Relaxed point defects in Dy2O3 (Ia-3)

Each is one defect in a periodic cell, named by the atoms that it adds and removes. Nearby atoms may have rearranged, and its site needn't be the most stable one. Unless it was free, the lattice is the bulk crystal's, which may come from another functional.

N in place of one O atom (Dy64NO95, charge -1), relaxed in r2SCAN:
160
Lattice="-10.5978 -10.5978 0 -10.5978 0 -10.5978 0 -10.5978 -10.5978" pbc="T T T"
O -12.086 -11.968 -20.164
O -14.856 -14.396 -19.819
O -17.273 -16.94 -19.699
Dy -13.592 -15.894 -18.547
Dy -12.896 -10.601 -18.542
Dy -15.897 -13.243 -18.199
Dy -10.594 -7.951 -18.203
O -17.269 -14.849 -17.393
O -14.531 -11.635 -17.394
O -9.223 -9.552 -17.447
O -16.918 -19.729 -17.285
O -14.852 -17.393 -17.268
O -11.663 -12.11 -17.287
O -19.701 -17.251 -16.96
O -12.11 -9.216 -16.961
O -14.402 -14.523 -16.944
Dy -13.245 -18.201 -15.899
Dy -15.897 -15.898 -15.895
Dy -18.545 -13.593 -15.896
Dy -13.237 -12.899 -15.903
Dy -15.891 -10.597 -15.894
Dy -10.565 -10.549 -15.865
Dy -7.972 -8.284 -15.88
Dy -10.594 -5.314 -15.883
O -14.382 -19.823 -14.854
O -12.094 -14.531 -14.858
O -9.104 -12.002 -14.854
O -17.374 -17.261 -14.844
O -14.4 -9.222 -14.846
O -11.636 -17.397 -14.526
O -16.939 -14.399 -14.524
O -14.858 -12.093 -14.526
N -9.548 -9.081 -14.533
O -11.684 -6.75 -14.505
O -14.516 -16.94 -14.405
O -19.819 -14.851 -14.397
O -9.226 -14.867 -14.402
O -11.982 -11.659 -14.399
O -6.624 -9.568 -14.396
Dy -15.894 -18.551 -13.594
Dy -10.594 -13.239 -13.597
Dy -12.899 -15.896 -13.251
Dy -8.316 -10.548 -13.283
Dy -18.204 -15.91 -13.246
Dy -13.581 -10.598 -13.248
Dy -2.991 -10.599 -13.247
Dy -12.912 -5.29 -13.238
Dy -10.595 -18.547 -12.903
Dy -15.893 -13.25 -12.905
Dy -5.308 -13.235 -12.903
Dy -10.575 -7.968 -12.931
O -11.964 -20.153 -12.096
O -9.223 -16.943 -12.095
O -14.521 -14.857 -12.095
O -17.265 -11.645 -12.097
O -6.663 -11.643 -12.08
O -11.986 -9.556 -12.076
O -9.219 -6.328 -12.076
O -11.644 -14.403 -11.972
O -20.144 -12.092 -11.974
O -9.567 -12.091 -11.97
O -14.858 -9.101 -11.967
O -4.244 -9.1 -11.97
O -6.335 -6.801 -11.966
O -11.641 -3.79 -11.967
O -12.091 -17.27 -11.645
O -17.386 -14.53 -11.643
O -6.803 -14.522 -11.637
O -14.396 -11.973 -11.645
O -3.799 -11.967 -11.639
O -9.106 -9.225 -11.583
O -12.124 -6.644 -11.62
Dy -7.949 -18.204 -10.592
Dy -10.594 -15.892 -10.601
Dy -5.3 -15.893 -10.594
Dy -13.245 -13.591 -10.597
Dy -18.543 -12.912 -10.597
Dy -7.953 -12.886 -10.61
Dy -21.188 -10.598 -10.594
Dy -15.889 -10.601 -10.599
Dy -10.599 -10.592 -10.603
Dy -5.304 -10.594 -10.604
Dy -13.245 -8.283 -10.601
Dy -2.643 -8.294 -10.595
Dy -7.953 -7.604 -10.595
Dy -10.606 -5.305 -10.601
Dy -5.296 -5.303 -10.597
Dy -13.248 -2.991 -10.595
O -9.104 -14.518 -9.558
O -17.389 -9.229 -9.564
O -3.795 -6.672 -9.552
O -9.1 -3.93 -9.554
O -12.099 -11.974 -9.545
O -6.786 -9.22 -9.543
O -14.411 -6.668 -9.546
O -9.557 -17.388 -9.232
O -14.846 -14.406 -9.226
O -16.933 -12.102 -9.232
O -6.344 -12.089 -9.22
O -11.649 -9.099 -9.217
O -1.037 -9.101 -9.233
O -9.553 -6.79 -9.218
O -11.969 -14.857 -9.102
O -9.226 -11.642 -9.095
O -14.526 -9.554 -9.101
O -3.921 -9.553 -9.103
O -6.663 -6.342 -9.095
O -11.972 -4.248 -9.097
O -9.217 -1.053 -9.112
Dy -10.597 -13.247 -8.291
Dy -15.902 -7.952 -8.287
Dy -5.29 -7.951 -8.288
Dy -10.599 -2.644 -8.287
Dy -8.288 -5.297 -7.95
Dy -8.293 -15.892 -7.949
Dy -18.197 -10.597 -7.947
Dy -12.906 -10.599 -7.949
Dy -7.604 -10.596 -7.95
Dy -2.989 -5.301 -7.942
Dy -10.597 -7.948 -7.608
Dy -5.296 -2.654 -7.608
O -14.518 -11.653 -6.799
O -9.223 -9.551 -6.794
O -11.968 -6.344 -6.799
O -1.372 -6.337 -6.786
O -6.665 -4.26 -6.795
O -9.555 -14.395 -6.668
O -11.636 -12.089 -6.669
O -6.34 -9.099 -6.667
O -4.25 -6.795 -6.666
O -9.549 -3.808 -6.673
O -6.797 -11.967 -6.339
O -12.089 -9.226 -6.341
O -9.099 -6.672 -6.342
O -3.8 -3.929 -6.339
O -6.788 -1.383 -6.345
Dy -13.241 -12.905 -5.299
Dy -15.895 -10.594 -5.3
Dy -10.594 -10.597 -5.299
Dy -7.945 -8.289 -5.299
Dy -2.638 -7.604 -5.289
Dy -10.597 -5.296 -5.301
Dy -5.297 -5.301 -5.295
Dy -7.95 -2.993 -5.297
O -9.097 -11.968 -4.255
O -6.798 -6.671 -4.252
O -1.49 -3.914 -4.251
O -9.55 -9.101 -3.926
O -6.343 -3.804 -3.926
O -4.244 -1.502 -3.926
O -11.963 -11.636 -3.802
O -6.67 -9.55 -3.802
O -3.939 -6.337 -3.794
Dy -10.596 -13.248 -2.993
Dy -5.295 -7.945 -2.987
Dy -8.286 -10.599 -2.649
Dy -7.603 -5.294 -2.647
O -3.94 -4.24 -1.488
O -6.346 -6.793 -1.368
O -9.096 -9.225 -1.048

Ca in place of one Dy atom (CaDy31O48, charge +2, atomic moments summing to 0.9 μB), loosely relaxed in r2SCAN:
80
Lattice="0 0 -10.5978 0 10.5978 0 10.5978 0 0" pbc="T T T"
Dy 0.008 5.29 -10.591
Dy 7.931 7.629 -10.587
Dy 2.951 8.073 -10.506
O 3.792 1.376 -9.583
O 1.324 9.485 -9.621
O 6.783 3.932 -9.549
O 1.533 6.647 -9.513
O 9.02 9.239 -9.471
O 9.377 1.647 -9.161
O 1.04 3.79 -9.223
O 6.307 6.792 -9.234
O 4.295 9.119 -9.164
O 6.624 1.048 -9.117
O 3.928 4.272 -9.119
O 9.225 6.36 -9.09
Dy 10.553 7.928 -8.36
Dy 5.294 2.672 -8.306
Dy 7.6 5.294 -7.95
Dy 3.046 0.05 -7.95
Dy 8.257 0.043 -7.929
Dy 2.315 5.28 -7.93
Dy 10.566 2.655 -7.602
Dy 5.316 7.933 -7.568
O 1.352 0.959 -6.873
O 9.212 4.26 -6.795
O 3.911 6.356 -6.778
O 6.67 9.56 -6.781
O 4.224 1.461 -6.722
O 6.333 3.796 -6.679
O 1.03 6.83 -6.682
O 9.595 9.103 -6.687
O 9.132 1.361 -6.28
O 1.481 3.911 -6.339
O 6.812 6.667 -6.339
O 3.764 9.241 -6.338
Dy 2.64 2.303 -5.323
Dy 7.943 2.994 -5.299
Dy 5.3 5.293 -5.312
Dy 10.596 5.3 -5.334
Dy 2.64 7.626 -5.278
Dy 7.959 8.303 -5.324
Dy 0.013 10.584 -5.272
Dy 5.296 10.589 -5.302
O 6.767 1.375 -4.284
O 3.804 3.903 -4.297
O 9.133 6.701 -4.244
O 1.068 1.501 -3.955
O 9.552 3.838 -3.95
O 4.247 6.786 -3.953
O 6.345 9.098 -3.964
O 1.499 9.205 -4.02
O 3.913 1.038 -3.803
O 6.677 4.266 -3.802
O 1.355 6.33 -3.814
O 9.229 9.531 -3.797
Dy 5.3 2.656 -3.019
Dy 10.521 7.866 -3.025
Dy 7.599 0.026 -2.682
Dy 2.996 5.261 -2.694
Dy 2.394 0.069 -2.606
Dy 8.287 5.304 -2.649
Dy 10.592 2.686 -2.356
Dy 5.338 7.923 -2.365
O 9.137 1.189 -1.62
O 1.371 4.287 -1.498
O 6.702 6.357 -1.502
O 3.917 9.458 -1.479
O 6.29 1.485 -1.394
O 4.247 3.779 -1.401
O 9.585 6.839 -1.348
O 1.499 1.438 -1.124
O 3.883 6.582 -1.123
O 6.803 9.233 -1.075
O 9.096 3.978 -1.048
O 1.132 9.138 -0.51
Dy 5.312 0.007 -0.022
Ca 10.375 0.259 -0.005
Dy 7.893 2.365 -0.045
Dy 2.643 3.009 -0.014
Dy 5.342 5.249 -0.038

Ca in place of one Dy atom (CaDy63O96, charge -1), relaxed in r2SCAN:
160
Lattice="-10.5978 -10.5978 0 -10.5978 0 -10.5978 0 -10.5978 -10.5978" pbc="T T T"
O -12.145 -12.011 -20.085
O -14.854 -14.403 -19.822
O -17.263 -16.937 -19.695
Dy -12.899 -10.592 -18.561
Dy -13.59 -15.896 -18.546
Dy -15.889 -13.244 -18.203
Dy -10.61 -7.956 -18.211
O -17.264 -14.849 -17.392
O -14.524 -11.641 -17.385
O -9.223 -9.548 -17.39
O -16.937 -19.695 -17.263
O -14.849 -17.392 -17.264
O -11.633 -12.092 -17.25
O -19.695 -17.263 -16.937
O -14.396 -14.523 -16.937
O -12.086 -9.224 -16.915
Dy -13.244 -18.203 -15.889
Dy -15.896 -15.896 -15.896
Dy -18.546 -13.59 -15.896
Dy -13.242 -12.898 -15.898
Dy -10.596 -10.596 -15.899
Dy -7.947 -8.288 -15.9
O -14.404 -19.822 -14.854
O -14.403 -9.223 -14.85
O -17.392 -17.264 -14.849
O -12.092 -14.521 -14.85
O -9.095 -11.97 -14.849
O -11.641 -17.386 -14.524
O -16.937 -14.397 -14.522
O -14.85 -12.092 -14.521
O -9.548 -9.099 -14.521
O -11.643 -6.796 -14.524
O -14.522 -16.937 -14.397
O -19.822 -14.854 -14.403
O -9.223 -14.851 -14.403
O -11.968 -11.64 -14.391
O -6.671 -9.552 -14.4
Dy -15.896 -18.547 -13.59
Dy -10.595 -13.247 -13.592
Dy -18.203 -15.889 -13.244
Dy -12.898 -15.898 -13.241
Dy -13.592 -10.596 -13.246
Dy -8.289 -10.597 -13.247
Dy -2.984 -10.586 -13.24
Dy -12.908 -5.294 -13.248
Dy -10.592 -18.561 -12.899
Dy -15.898 -13.242 -12.897
Dy -5.294 -13.248 -12.908
Dy -10.598 -7.948 -12.907
O -12.011 -20.085 -12.145
O -9.224 -16.915 -12.086
O -14.521 -14.85 -12.092
O -17.25 -11.633 -12.092
O -6.674 -11.648 -12.096
O -11.969 -9.554 -12.092
O -9.226 -6.347 -12.1
O -11.64 -14.391 -11.968
O -20.085 -12.145 -12.011
O -9.554 -12.093 -11.969
O -14.848 -9.096 -11.969
O -4.28 -9.11 -11.971
O -6.344 -6.793 -11.972
O -11.647 -3.805 -11.973
O -12.092 -17.251 -11.633
O -17.386 -14.525 -11.641
O -6.795 -14.524 -11.643
O -14.391 -11.968 -11.639
O -3.805 -11.973 -11.647
O -9.103 -9.226 -11.642
O -12.096 -6.674 -11.648
Dy -7.955 -18.212 -10.61
Dy -10.596 -15.899 -10.596
Dy -13.246 -13.592 -10.595
Dy -18.561 -12.899 -10.592
Dy -7.948 -12.907 -10.598
Dy -15.899 -10.596 -10.596
Dy -10.598 -10.598 -10.598
Dy -5.297 -10.6 -10.6
Dy -13.247 -8.289 -10.597
Dy -2.634 -8.297 -10.603
Dy -7.949 -7.604 -10.6
Dy -10.599 -5.297 -10.6
Dy -5.298 -5.299 -10.597
Dy -13.24 -2.984 -10.585
O -12.092 -11.969 -9.554
O -6.804 -9.227 -9.556
O -14.4 -6.671 -9.552
O -3.809 -6.671 -9.554
O -9.104 -3.945 -9.563
O -9.099 -14.521 -9.547
O -17.39 -9.223 -9.548
O -9.548 -17.39 -9.223
O -14.851 -14.403 -9.223
O -16.915 -12.086 -9.224
O -6.347 -12.1 -9.226
O -11.641 -9.103 -9.226
O -1.11 -9.051 -9.184
O -9.556 -6.804 -9.227
O -11.97 -14.848 -9.095
O -9.226 -11.642 -9.103
O -3.945 -9.563 -9.104
O -14.521 -9.548 -9.099
O -6.674 -6.346 -9.103
O -11.971 -4.28 -9.11
O -9.184 -1.11 -9.051
Dy -10.597 -13.247 -8.289
Dy -5.297 -7.954 -8.298
Dy -15.901 -7.947 -8.287
Dy -10.603 -2.634 -8.297
Dy -18.211 -10.61 -7.955
Dy -8.298 -5.297 -7.954
Dy -2.992 -5.307 -7.951
Dy -8.287 -15.901 -7.947
Dy -12.907 -10.598 -7.948
Dy -7.603 -10.6 -7.949
Dy -10.6 -7.949 -7.603
Dy -5.3 -2.649 -7.605
O -14.524 -11.643 -6.795
O -9.227 -9.556 -6.804
O -11.972 -6.345 -6.792
O -1.373 -6.341 -6.792
O -6.673 -4.259 -6.799
O -9.552 -14.4 -6.671
O -11.648 -12.096 -6.674
O -6.346 -9.103 -6.674
O -4.259 -6.799 -6.673
O -9.554 -3.81 -6.671
O -6.792 -11.972 -6.344
O -12.1 -9.226 -6.347
O -9.103 -6.674 -6.346
O -3.804 -3.931 -6.346
O -6.792 -1.374 -6.341
Dy -13.248 -12.908 -5.295
Dy -10.6 -10.6 -5.297
Dy -5.299 -10.598 -5.298
Dy -7.954 -8.298 -5.297
Dy -2.649 -7.606 -5.299
Dy -10.598 -5.299 -5.299
Dy -5.3 -5.3 -5.3
Dy 0 -5.299 -5.299
Dy -7.952 -2.992 -5.307
Dy -5.299 0 -5.299
O -9.109 -11.971 -4.28
O -6.799 -6.673 -4.258
O -1.5 -3.933 -4.259
O -9.563 -9.104 -3.945
O -6.346 -3.804 -3.931
O -4.259 -1.5 -3.933
O -11.972 -11.647 -3.805
O -6.671 -9.554 -3.809
O -3.931 -6.346 -3.804
Dy -10.586 -13.24 -2.984
Dy -5.306 -7.952 -2.992
Dy -8.297 -10.604 -2.634
Dy -7.605 -5.299 -2.649
O -3.933 -4.259 -1.5
O -6.341 -6.791 -1.373
O -9.051 -9.185 -1.11
Dy -5.298 -5.298 0.001
Ca 0 0 0

Ca in place of one Dy atom (CaDy63O96, charge +1), loosely relaxed in r2SCAN:
160
Lattice="-10.5978 -10.5978 0 -10.5978 0 -10.5978 0 -10.5978 -10.5978" pbc="T T T"
O -12.162 -11.96 -20.092
O -14.852 -14.393 -19.811
O -17.263 -16.926 -19.685
Dy -12.944 -10.568 -18.551
Dy -13.59 -15.9 -18.546
Dy -15.91 -13.245 -18.193
Dy -10.634 -7.937 -18.217
O -9.241 -9.633 -17.513
O -17.285 -14.835 -17.367
O -14.544 -11.634 -17.384
O -16.955 -19.735 -17.326
O -14.85 -17.402 -17.277
O -11.617 -12.1 -17.304
O -19.708 -17.289 -16.939
O -14.4 -14.528 -16.944
O -12.087 -9.226 -16.911
Dy -13.239 -18.201 -15.89
Dy -15.894 -15.903 -15.912
Dy -10.604 -15.871 -15.922
Dy -18.55 -13.579 -15.851
Dy -13.231 -12.899 -15.924
Dy -15.892 -10.595 -15.887
Dy -10.598 -10.618 -15.921
Dy -7.955 -8.309 -15.92
Dy -10.587 -5.327 -15.896
O -14.416 -19.828 -14.879
O -17.4 -17.3 -14.893
O -12.088 -14.507 -14.866
O -9.094 -11.969 -14.857
O -14.408 -9.22 -14.84
O -9.551 -9.097 -14.563
O -11.633 -17.364 -14.549
O -16.943 -14.426 -14.534
O -14.832 -12.096 -14.538
O -11.648 -6.79 -14.511
O -14.526 -16.942 -14.401
O -19.837 -14.873 -14.376
O -9.225 -14.847 -14.423
O -11.96 -11.636 -14.423
O -6.682 -9.567 -14.439
Dy -15.905 -18.566 -13.619
Dy -10.593 -13.243 -13.594
Dy -18.195 -15.954 -13.277
Dy -12.891 -15.88 -13.261
Dy -13.568 -10.595 -13.26
Dy -8.291 -10.604 -13.254
Dy -3.018 -10.577 -13.247
Dy -12.915 -5.32 -13.215
Dy -15.84 -13.278 -12.953
Dy -10.596 -18.5 -12.924
Dy -5.307 -13.241 -12.903
Dy -10.591 -7.96 -12.913
O -12.059 -20.011 -12.209
O -9.225 -16.891 -12.08
O -14.494 -14.854 -12.096
O -17.256 -11.734 -12.064
O -6.683 -11.644 -12.095
O -11.964 -9.551 -12.091
O -9.223 -6.35 -12.092
O -11.636 -14.377 -11.966
O -9.555 -12.09 -11.97
O -14.837 -9.101 -11.963
O -4.313 -9.112 -11.983
O -6.347 -6.838 -11.989
O -11.621 -3.788 -11.933
O -17.307 -14.626 -11.713
O -14.382 -11.972 -11.659
O -9.103 -9.23 -11.656
O -12.106 -17.222 -11.64
O -6.797 -14.516 -11.639
O -3.814 -11.961 -11.645
O -12.079 -6.671 -11.631
O -20.064 -12.088 -11.166
Ca -10.81 -20.946 -10.61
Dy -7.962 -18.181 -10.605
Dy -15.844 -15.969 -10.628
Dy -10.605 -15.884 -10.589
Dy -5.305 -15.879 -10.594
Dy -13.241 -13.588 -10.588
Dy -7.958 -12.904 -10.589
Dy -15.845 -10.588 -10.611
Dy -10.593 -10.604 -10.593
Dy -5.321 -10.595 -10.591
Dy -13.224 -8.294 -10.587
Dy -2.708 -8.242 -10.629
Dy -7.946 -7.622 -10.595
Dy -10.574 -5.327 -10.585
Dy -13.267 -2.957 -10.581
Dy -18.231 -13.122 -10.513
O -9.262 -1.133 -9.668
O -17.361 -9.216 -9.589
O -14.394 -6.667 -9.562
O -9.105 -14.515 -9.525
O -12.094 -11.968 -9.528
O -6.822 -9.23 -9.528
O -3.809 -6.671 -9.528
O -9.052 -3.961 -9.53
O -9.555 -17.385 -9.216
O -14.885 -14.411 -9.233
O -16.882 -12.075 -9.172
O -6.36 -12.099 -9.208
O -11.633 -9.105 -9.206
O -1.203 -8.963 -9.174
O -9.547 -6.813 -9.213
O -11.981 -14.841 -9.083
O -9.234 -11.637 -9.092
O -14.506 -9.56 -9.096
O -3.978 -9.548 -9.108
O -6.663 -6.343 -9.118
O -11.956 -4.252 -9.094
Dy -10.646 -2.668 -8.374
Dy -10.596 -13.244 -8.267
Dy -5.314 -7.955 -8.27
Dy -15.875 -7.928 -8.318
Dy -18.121 -10.536 -7.965
Dy -8.291 -15.889 -7.937
Dy -12.881 -10.595 -7.923
Dy -7.618 -10.602 -7.93
Dy -8.275 -5.324 -7.928
Dy -2.992 -5.306 -7.937
Dy -10.587 -7.965 -7.582
Dy -5.261 -2.668 -7.567
O -14.501 -11.649 -6.778
O -11.97 -6.354 -6.809
O -1.377 -6.333 -6.776
O -6.658 -4.259 -6.789
O -9.224 -9.577 -6.748
O -4.257 -6.797 -6.656
O -9.555 -3.779 -6.709
O -9.553 -14.394 -6.632
O -11.617 -12.088 -6.627
O -6.349 -9.102 -6.644
O -6.801 -1.367 -6.374
O -6.824 -11.962 -6.298
O -12.065 -9.239 -6.292
O -9.1 -6.677 -6.326
O -3.778 -3.932 -6.321
Dy -13.243 -12.898 -5.287
Dy -7.947 -8.282 -5.279
Dy -2.649 -7.609 -5.288
Dy -5.297 -5.302 -5.281
Dy -7.955 -2.988 -5.31
Dy -5.296 -0.019 -5.297
Dy -10.583 -10.594 -5.232
O -6.783 -6.67 -4.241
O -1.468 -3.919 -4.216
O -9.1 -11.992 -3.991
O -9.525 -9.102 -3.909
O -6.346 -3.793 -3.93
O -4.265 -1.501 -3.938
O -11.971 -11.674 -3.753
O -3.918 -6.335 -3.785
O -6.663 -9.551 -3.749
Dy -10.675 -13.338 -3.002
Dy -5.286 -7.927 -2.97
Dy -8.209 -10.512 -2.569
Dy -7.61 -5.283 -2.649
O -3.923 -4.245 -1.49
O -6.34 -6.779 -1.366
O -9.094 -9.156 -1.087
